Relaxed structures: P-3m1 NiTe2(0001) on Cccm SrGa2Te4(010)

6 cells of NiTe2(0001) on 1 of SrGa2Te4(010), with [1-100] along [100]; the film is strained by +1.5% and +0.9% in the plane and −1.6% along its normal. The learned potential PET-MAD placed the film on the substrate, for up to three pairs of terminations. DFT then relaxed up to 6 Å on each side of the interface, with the rest of the substrate held and the rest of the film rigid, and the same atoms of each slab alone.

The interface (16 Ga, 18 Ni, 8 Sr and 68 Te atoms), relaxed in r2SCAN+rVV10:
110
Lattice="6.7235 0 0 0 11.715 0 0 0 51.2" pbc="T T F"
Sr 0.004 8.78 6.717
Te 1.479 5.846 6.852
Te 5.245 11.707 6.852
Ga 3.486 0.093 8.823
Te 1.787 2.076 8.844
Te 4.939 3.77 8.835
Ga 3.24 5.758 8.822
Ga 0.092 0.115 9.015
Ga 6.631 5.733 9.014
Te 4.923 7.804 9.052
Te 1.805 9.762 9.051
Te 5.052 0.011 10.959
Te 1.675 5.843 10.957
Sr 3.362 2.929 11.841
Sr 3.362 8.786 11.841
Te 1.757 0 12.732
Te 4.967 5.857 12.732
Ga 6.716 0 14.672
Ga 0.008 5.857 14.672
Ga 3.37 0 14.849
Te 5.043 2.04 14.761
Te 1.681 3.817 14.761
Ga 3.354 5.857 14.849
Te 1.681 7.897 14.761
Te 5.043 9.675 14.761
Te 1.605 0 16.79
Te 5.118 5.857 16.79
Sr 0 2.929 17.68
Sr 0 8.786 17.68
Te 5.118 0 18.572
Te 1.605 5.857 18.572
Ga 3.354 0 20.512
Ga 3.37 5.857 20.512
Te 1.681 2.04 20.601
Te 5.043 3.817 20.601
Te 5.043 7.897 20.601
Te 1.681 9.675 20.601
Ga 0.008 0 20.689
Ga 6.716 5.857 20.689
Te 4.967 0 22.629
Te 1.757 5.857 22.629
Sr 3.362 2.929 23.52
Sr 3.362 8.786 23.52
Te 5.017 5.868 24.378
Te 1.711 11.71 24.387
Te 1.739 3.895 26.333
Ga 0.067 5.965 26.309
Ga 6.63 11.615 26.286
Te 4.976 1.981 26.364
Ga 3.407 5.941 26.486
Te 1.738 7.943 26.514
Te 4.971 9.634 26.521
Ga 3.313 11.643 26.502
Te 5.171 5.919 28.43
Te 1.522 11.683 28.423
Sr 0.068 2.889 28.89
Te 5.863 0.643 31.351
Te 2.564 2.637 31.37
Te 2.527 6.486 31.384
Te 5.925 8.448 31.366
Te 2.57 10.378 31.383
Te 5.899 4.57 31.538
Ni 0.315 10.408 32.648
Ni 3.652 0.639 32.671
Ni 0.312 2.58 32.715
Ni 3.646 4.562 32.735
Ni 0.311 6.524 32.728
Ni 3.684 8.431 32.68
Te 1.432 8.475 33.92
Te 4.78 10.391 33.915
Te 1.432 0.624 33.979
Te 4.79 2.574 33.995
Te 1.418 4.546 33.989
Te 4.771 6.524 34.04
Te 5.927 0.647 36.667
Te 2.565 2.6 36.667
Te 5.927 4.552 36.667
Te 2.565 6.505 36.667
Te 5.927 8.457 36.667
Te 2.565 10.41 36.667
Ni 3.686 0.647 37.949
Ni 0.324 2.6 37.949
Ni 3.686 4.552 37.949
Ni 0.324 6.505 37.949
Ni 3.686 8.457 37.949
Ni 0.324 10.41 37.949
Te 1.445 0.647 39.23
Te 4.806 2.6 39.23
Te 1.445 4.552 39.23
Te 4.806 6.505 39.23
Te 1.445 8.457 39.23
Te 4.806 10.41 39.23
Te 5.91 0.643 41.928
Te 2.549 2.596 41.928
Te 5.91 4.548 41.928
Te 2.549 6.501 41.928
Te 5.91 8.453 41.928
Te 2.549 10.406 41.928
Ni 3.667 0.642 43.187
Ni 0.305 2.595 43.187
Ni 3.667 4.547 43.187
Ni 0.305 6.5 43.187
Ni 3.667 8.452 43.187
Ni 0.305 10.405 43.187
Te 1.421 0.643 44.489
Te 4.783 2.596 44.489
Te 1.421 4.548 44.489
Te 4.783 6.501 44.489
Te 1.421 8.454 44.489
Te 4.783 10.406 44.489

The strained slab of P-3m1 NiTe2(0001) alone (18 Ni and 36 Te atoms), relaxed in r2SCAN+rVV10:
54
Lattice="6.7235 0 0 0 11.715 0 0 0 26.88" pbc="T T F"
Te 5.918 0.646 6.897
Te 2.557 2.599 6.897
Te 5.918 4.551 6.897
Te 2.557 6.504 6.897
Te 5.918 8.457 6.897
Te 2.557 10.409 6.897
Ni 3.674 0.645 8.198
Ni 0.312 2.597 8.198
Ni 3.674 4.55 8.198
Ni 0.312 6.502 8.198
Ni 3.674 8.455 8.198
Ni 0.312 10.407 8.198
Te 1.429 0.645 9.458
Te 4.791 2.597 9.458
Te 1.429 4.55 9.458
Te 4.791 6.502 9.458
Te 1.429 8.455 9.458
Te 4.791 10.407 9.458
Te 5.901 0.652 12.161
Te 2.54 2.604 12.161
Te 5.901 4.557 12.161
Te 2.54 6.509 12.161
Te 5.901 8.462 12.161
Te 2.54 10.414 12.161
Ni 3.66 0.652 13.443
Ni 0.298 2.604 13.443
Ni 3.66 4.557 13.443
Ni 0.298 6.509 13.443
Ni 3.66 8.462 13.443
Ni 0.298 10.414 13.443
Te 1.419 0.652 14.724
Te 4.781 2.604 14.724
Te 1.419 4.557 14.724
Te 4.781 6.509 14.724
Te 1.419 8.462 14.724
Te 4.781 10.414 14.724
Te 5.885 0.647 17.422
Te 2.523 2.6 17.422
Te 5.885 4.552 17.422
Te 2.523 6.505 17.422
Te 5.885 8.457 17.422
Te 2.523 10.41 17.422
Ni 3.641 0.647 18.68
Ni 0.279 2.599 18.68
Ni 3.641 4.552 18.68
Ni 0.279 6.504 18.68
Ni 3.641 8.457 18.68
Ni 0.279 10.409 18.68
Te 1.395 0.648 19.983
Te 4.757 2.6 19.983
Te 1.395 4.553 19.983
Te 4.757 6.505 19.983
Te 1.395 8.458 19.983
Te 4.757 10.41 19.983
